Relaxed structures from a DFT study of the reaction H2O → OH* + H* (dissociative adsorption) on bare Ru(0001)

They can include metastable forms and reference structures, such as a clean host or a free molecule. Learned potentials proposed many of the starting structures, and made any amorphous part.

A slab (H2ORu64), relaxed in r2SCAN+rVV10 with the first 32 atoms held:
67
Lattice="10.788 0 0 -5.394 9.3427 0 0 0 22.5" pbc="T T F"
Ru 0 1.557 6
Ru 2.697 1.557 6
Ru 5.394 1.557 6
Ru 8.091 1.557 6
Ru -1.348 3.893 6
Ru 1.349 3.893 6
Ru 4.046 3.893 6
Ru 6.743 3.893 6
Ru -2.697 6.229 6
Ru 0 6.229 6
Ru 2.697 6.229 6
Ru 5.394 6.229 6
Ru -4.045 8.564 6
Ru -1.348 8.564 6
Ru 1.349 8.564 6
Ru 4.046 8.564 6
Ru 1.349 0.779 8.126
Ru 4.045 0.779 8.126
Ru 6.743 0.779 8.126
Ru 9.44 0.779 8.126
Ru 0 3.114 8.126
Ru 2.697 3.114 8.126
Ru 5.394 3.114 8.126
Ru 8.091 3.114 8.126
Ru -1.348 5.45 8.126
Ru 1.349 5.45 8.126
Ru 4.046 5.45 8.126
Ru 6.743 5.45 8.126
Ru -2.697 7.786 8.126
Ru 0 7.786 8.126
Ru 2.697 7.786 8.126
Ru 5.394 7.786 8.126
Ru 1.346 3.894 10.246
Ru 6.741 3.895 10.248
Ru -1.351 8.565 10.248
Ru 4.045 8.564 10.249
Ru -0.002 1.56 10.255
Ru 2.696 1.559 10.254
Ru 5.391 1.559 10.253
Ru 8.089 1.56 10.255
Ru -1.351 3.893 10.257
Ru 4.043 3.892 10.254
Ru -2.701 6.231 10.258
Ru -0.001 6.23 10.258
Ru 2.694 6.229 10.255
Ru 5.394 6.229 10.256
Ru -4.046 8.564 10.256
Ru 1.345 8.565 10.254
Ru 1.348 0.785 12.304
Ru 4.043 0.773 12.305
Ru 6.738 0.782 12.304
Ru 9.436 0.787 12.304
Ru 0.008 3.094 12.297
Ru 2.684 3.121 12.307
Ru 5.398 3.119 12.305
Ru 8.078 3.092 12.297
Ru 4.04 5.449 12.304
Ru -1.356 5.455 12.34
Ru 1.37 5.454 12.297
Ru 6.717 5.452 12.299
Ru -2.711 7.807 12.299
Ru 0.011 7.807 12.297
Ru 2.689 7.784 12.304
Ru 5.393 7.785 12.303
O -1.351 5.451 14.601
H -1.267 4.515 14.84
H -0.506 5.86 14.84

A slab (H2ORu64), relaxed in r2SCAN+rVV10 with the first 32 atoms held:
67
Lattice="10.788 0 0 -5.394 9.3427 0 0 0 22.5" pbc="T T F"
Ru 0 1.557 6
Ru 2.697 1.557 6
Ru 5.394 1.557 6
Ru 8.091 1.557 6
Ru -1.348 3.893 6
Ru 1.348 3.893 6
Ru 4.045 3.893 6
Ru 6.743 3.893 6
Ru -2.697 6.228 6
Ru 0 6.228 6
Ru 2.697 6.228 6
Ru 5.394 6.228 6
Ru -4.045 8.564 6
Ru -1.348 8.564 6
Ru 1.348 8.564 6
Ru 4.045 8.564 6
Ru 1.348 0.779 8.126
Ru 4.045 0.779 8.126
Ru 6.743 0.779 8.126
Ru 9.44 0.779 8.126
Ru 0 3.114 8.126
Ru 2.697 3.114 8.126
Ru 5.394 3.114 8.126
Ru 8.091 3.114 8.126
Ru -1.348 5.45 8.126
Ru 1.348 5.45 8.126
Ru 4.045 5.45 8.126
Ru 6.743 5.45 8.126
Ru -2.697 7.786 8.126
Ru 0 7.786 8.126
Ru 2.697 7.786 8.126
Ru 5.394 7.786 8.126
Ru 1.346 3.893 10.248
Ru 6.741 3.894 10.248
Ru -1.351 8.565 10.245
Ru 4.043 8.567 10.249
Ru -0.003 1.56 10.257
Ru 2.696 1.559 10.254
Ru 5.391 1.559 10.253
Ru 8.089 1.56 10.257
Ru -1.35 3.893 10.258
Ru 4.043 3.892 10.254
Ru -2.7 6.23 10.258
Ru -0.001 6.229 10.258
Ru 2.693 6.23 10.254
Ru 5.394 6.229 10.254
Ru -4.046 8.564 10.254
Ru 1.346 8.565 10.255
Ru 1.35 0.782 12.304
Ru 4.042 0.77 12.306
Ru 6.736 0.78 12.305
Ru 9.435 0.784 12.303
Ru 0.009 3.097 12.299
Ru 2.687 3.12 12.305
Ru 5.398 3.12 12.305
Ru 8.077 3.096 12.299
Ru -1.352 5.447 12.34
Ru 1.37 5.454 12.297
Ru 4.042 5.45 12.303
Ru 6.714 5.455 12.297
Ru -2.714 7.808 12.297
Ru 0.011 7.807 12.297
Ru 2.689 7.785 12.304
Ru 5.396 7.784 12.304
O -1.354 5.456 14.601
H -2.119 6.001 14.839
H -0.574 5.978 14.842

A slab (H2ORu64), relaxed in r2SCAN+rVV10 with the first 32 atoms held:
67
Lattice="10.788 0 0 -5.394 9.3427 0 0 0 22.5" pbc="T T F"
Ru 0 1.557 6
Ru 2.697 1.557 6
Ru 5.394 1.557 6
Ru 8.091 1.557 6
Ru -1.348 3.893 6
Ru 1.349 3.893 6
Ru 4.046 3.893 6
Ru 6.743 3.893 6
Ru -2.697 6.229 6
Ru 0 6.229 6
Ru 2.697 6.229 6
Ru 5.394 6.229 6
Ru -4.045 8.564 6
Ru -1.348 8.564 6
Ru 1.349 8.564 6
Ru 4.046 8.564 6
Ru 1.349 0.779 8.126
Ru 4.045 0.779 8.126
Ru 6.743 0.779 8.126
Ru 9.44 0.779 8.126
Ru 0 3.114 8.126
Ru 2.697 3.114 8.126
Ru 5.394 3.114 8.126
Ru 8.091 3.114 8.126
Ru -1.348 5.45 8.126
Ru 1.349 5.45 8.126
Ru 4.046 5.45 8.126
Ru 6.743 5.45 8.126
Ru -2.697 7.786 8.126
Ru 0 7.786 8.126
Ru 2.697 7.786 8.126
Ru 5.394 7.786 8.126
Ru 2.694 1.55 10.247
Ru -2.705 6.225 10.246
Ru -0.001 6.229 10.237
Ru 5.398 6.233 10.247
Ru -1.35 8.572 10.246
Ru 0.002 1.561 10.254
Ru 5.393 1.555 10.251
Ru 8.085 1.56 10.255
Ru -1.351 3.887 10.261
Ru 1.344 3.896 10.259
Ru 4.043 3.894 10.255
Ru 6.743 3.895 10.251
Ru 2.692 6.231 10.258
Ru -4.055 8.569 10.267
Ru 1.352 8.568 10.26
Ru 4.043 8.561 10.254
Ru 1.339 0.791 12.301
Ru 4.046 0.82 12.297
Ru 6.746 0.789 12.3
Ru 9.435 0.781 12.301
Ru -0.009 3.1 12.301
Ru 2.695 3.097 12.323
Ru 5.4 3.111 12.301
Ru 8.083 3.106 12.301
Ru 1.365 5.439 12.318
Ru 6.706 5.429 12.298
Ru -1.353 5.468 12.318
Ru 4.06 5.46 12.323
Ru -2.682 7.778 12.319
Ru -0.018 7.78 12.317
Ru 2.705 7.801 12.301
Ru 5.378 7.787 12.301
H 2.697 4.669 13.395
O -1.344 7.005 13.85
H -1.34 7.003 14.812

A slab (H2ORu64), relaxed in r2SCAN+rVV10 with the first 32 atoms held:
67
Lattice="10.788 0 0 -5.394 9.3427 0 0 0 22.5" pbc="T T F"
Ru 0 1.557 6
Ru 2.697 1.557 6
Ru 5.394 1.557 6
Ru 8.091 1.557 6
Ru -1.348 3.893 6
Ru 1.349 3.893 6
Ru 4.046 3.893 6
Ru 6.743 3.893 6
Ru -2.697 6.229 6
Ru 0 6.229 6
Ru 2.697 6.229 6
Ru 5.394 6.229 6
Ru -4.045 8.564 6
Ru -1.348 8.564 6
Ru 1.349 8.564 6
Ru 4.046 8.564 6
Ru 1.349 0.779 8.126
Ru 4.045 0.779 8.126
Ru 6.743 0.779 8.126
Ru 9.44 0.779 8.126
Ru 0 3.114 8.126
Ru 2.697 3.114 8.126
Ru 5.394 3.114 8.126
Ru 8.091 3.114 8.126
Ru -1.348 5.45 8.126
Ru 1.349 5.45 8.126
Ru 4.046 5.45 8.126
Ru 6.743 5.45 8.126
Ru -2.697 7.786 8.126
Ru 0 7.786 8.126
Ru 2.697 7.786 8.126
Ru 5.394 7.786 8.126
Ru 2.694 1.558 10.25
Ru -1.345 3.89 10.241
Ru 6.734 3.891 10.239
Ru -2.699 6.235 10.24
Ru -1.351 8.563 10.249
Ru -0.005 1.558 10.256
Ru 5.394 1.56 10.25
Ru 8.09 1.552 10.26
Ru 1.343 3.894 10.25
Ru 4.046 3.895 10.25
Ru 0.005 6.234 10.265
Ru 2.695 6.225 10.253
Ru 5.385 6.236 10.261
Ru -4.049 8.563 10.255
Ru 1.343 8.568 10.253
Ru 4.048 8.568 10.258
Ru 1.352 0.785 12.304
Ru 4.042 0.776 12.3
Ru 6.733 0.769 12.297
Ru 9.439 0.773 12.302
Ru 0.034 3.082 12.3
Ru 2.689 3.119 12.3
Ru 5.357 3.097 12.296
Ru 8.086 3.134 12.312
Ru 1.378 5.442 12.326
Ru 6.755 5.445 12.31
Ru 4.027 5.452 12.298
Ru -2.709 7.835 12.3
Ru 0.006 7.821 12.326
Ru 2.707 7.794 12.303
Ru 5.386 7.793 12.304
Ru -1.384 5.434 12.352
H -0.016 6.219 13.357
O 8.053 4.649 13.856
H 8.078 4.66 14.818

A slab (H2ORu64), relaxed in r2SCAN+rVV10 with the first 32 atoms held:
67
Lattice="10.788 0 0 -5.394 9.3427 0 0 0 22.5" pbc="T T F"
Ru 0 1.557 6
Ru 2.697 1.557 6
Ru 5.394 1.557 6
Ru 8.091 1.557 6
Ru -1.348 3.893 6
Ru 1.349 3.893 6
Ru 4.046 3.893 6
Ru 6.743 3.893 6
Ru -2.697 6.229 6
Ru 0 6.229 6
Ru 2.697 6.229 6
Ru 5.394 6.229 6
Ru -4.045 8.564 6
Ru -1.348 8.564 6
Ru 1.349 8.564 6
Ru 4.046 8.564 6
Ru 1.349 0.779 8.126
Ru 4.045 0.779 8.126
Ru 6.743 0.779 8.126
Ru 9.44 0.779 8.126
Ru 0 3.114 8.126
Ru 2.697 3.114 8.126
Ru 5.394 3.114 8.126
Ru 8.091 3.114 8.126
Ru -1.348 5.45 8.126
Ru 1.349 5.45 8.126
Ru 4.046 5.45 8.126
Ru 6.743 5.45 8.126
Ru -2.697 7.786 8.126
Ru 0 7.786 8.126
Ru 2.697 7.786 8.126
Ru 5.394 7.786 8.126
Ru -0.001 1.554 10.249
Ru 2.695 1.555 10.248
Ru 5.392 1.561 10.25
Ru 6.738 3.893 10.25
Ru -0.006 6.231 10.21
Ru 5.395 6.232 10.248
Ru 4.046 8.567 10.249
Ru 8.089 1.558 10.254
Ru -1.359 3.899 10.258
Ru 1.356 3.898 10.267
Ru 4.045 3.893 10.256
Ru -2.701 6.22 10.263
Ru 2.695 6.219 10.267
Ru -4.053 8.569 10.254
Ru -1.343 8.572 10.264
Ru 1.338 8.57 10.259
Ru 1.347 0.787 12.302
Ru 4.044 0.789 12.3
Ru 6.738 0.785 12.3
Ru 9.432 0.783 12.3
Ru -0.013 3.066 12.291
Ru 2.7 3.094 12.32
Ru 5.402 3.11 12.307
Ru 8.085 3.116 12.299
Ru -1.359 5.447 12.329
Ru 6.734 5.446 12.3
Ru 4.066 5.458 12.321
Ru -2.737 7.809 12.291
Ru -0.003 7.798 12.329
Ru 2.731 7.821 12.293
Ru 5.386 7.783 12.301
Ru 1.335 5.455 12.357
H 2.678 4.683 13.388
O -0.048 6.255 13.826
H -0.054 6.26 14.789

A slab (H2ORu64), relaxed in r2SCAN+rVV10 with the first 32 atoms held:
67
Lattice="10.788 0 0 -5.394 9.3427 0 0 0 22.5" pbc="T T F"
Ru 0 1.557 6
Ru 2.697 1.557 6
Ru 5.394 1.557 6
Ru 8.091 1.557 6
Ru -1.348 3.893 6
Ru 1.348 3.893 6
Ru 4.045 3.893 6
Ru 6.743 3.893 6
Ru -2.697 6.228 6
Ru 0 6.228 6
Ru 2.697 6.228 6
Ru 5.394 6.228 6
Ru -4.045 8.564 6
Ru -1.348 8.564 6
Ru 1.348 8.564 6
Ru 4.045 8.564 6
Ru 1.348 0.779 8.126
Ru 4.045 0.779 8.126
Ru 6.743 0.779 8.126
Ru 9.44 0.779 8.126
Ru 0 3.114 8.126
Ru 2.697 3.114 8.126
Ru 5.394 3.114 8.126
Ru 8.091 3.114 8.126
Ru -1.348 5.45 8.126
Ru 1.348 5.45 8.126
Ru 4.045 5.45 8.126
Ru 6.743 5.45 8.126
Ru -2.697 7.786 8.126
Ru 0 7.786 8.126
Ru 2.697 7.786 8.126
Ru 5.394 7.786 8.126
Ru -0.007 1.561 10.25
Ru 8.092 1.556 10.242
Ru 4.043 3.898 10.25
Ru 5.386 6.231 10.246
Ru -1.35 8.566 10.214
Ru 2.702 1.564 10.26
Ru 5.384 1.565 10.259
Ru -1.352 3.892 10.255
Ru 1.345 3.894 10.254
Ru 6.74 3.896 10.26
Ru -2.708 6.234 10.265
Ru 0.012 6.234 10.255
Ru 2.697 6.228 10.256
Ru -4.051 8.557 10.257
Ru 1.347 8.556 10.264
Ru 4.044 8.566 10.258
Ru 1.308 0.802 12.288
Ru 4.046 0.787 12.328
Ru 6.774 0.804 12.289
Ru 9.437 0.78 12.3
Ru 0.012 3.112 12.302
Ru 2.693 3.121 12.3
Ru 5.38 3.116 12.302
Ru 8.084 3.101 12.323
Ru -1.338 5.417 12.308
Ru 1.348 5.445 12.302
Ru 4.043 5.45 12.309
Ru 6.718 5.455 12.322
Ru -2.701 7.798 12.32
Ru -0.003 7.786 12.327
Ru 2.7 7.786 12.303
Ru 5.39 7.786 12.302
H 8.093 4.663 13.389
O -1.352 8.575 13.82
H -1.349 8.588 14.784
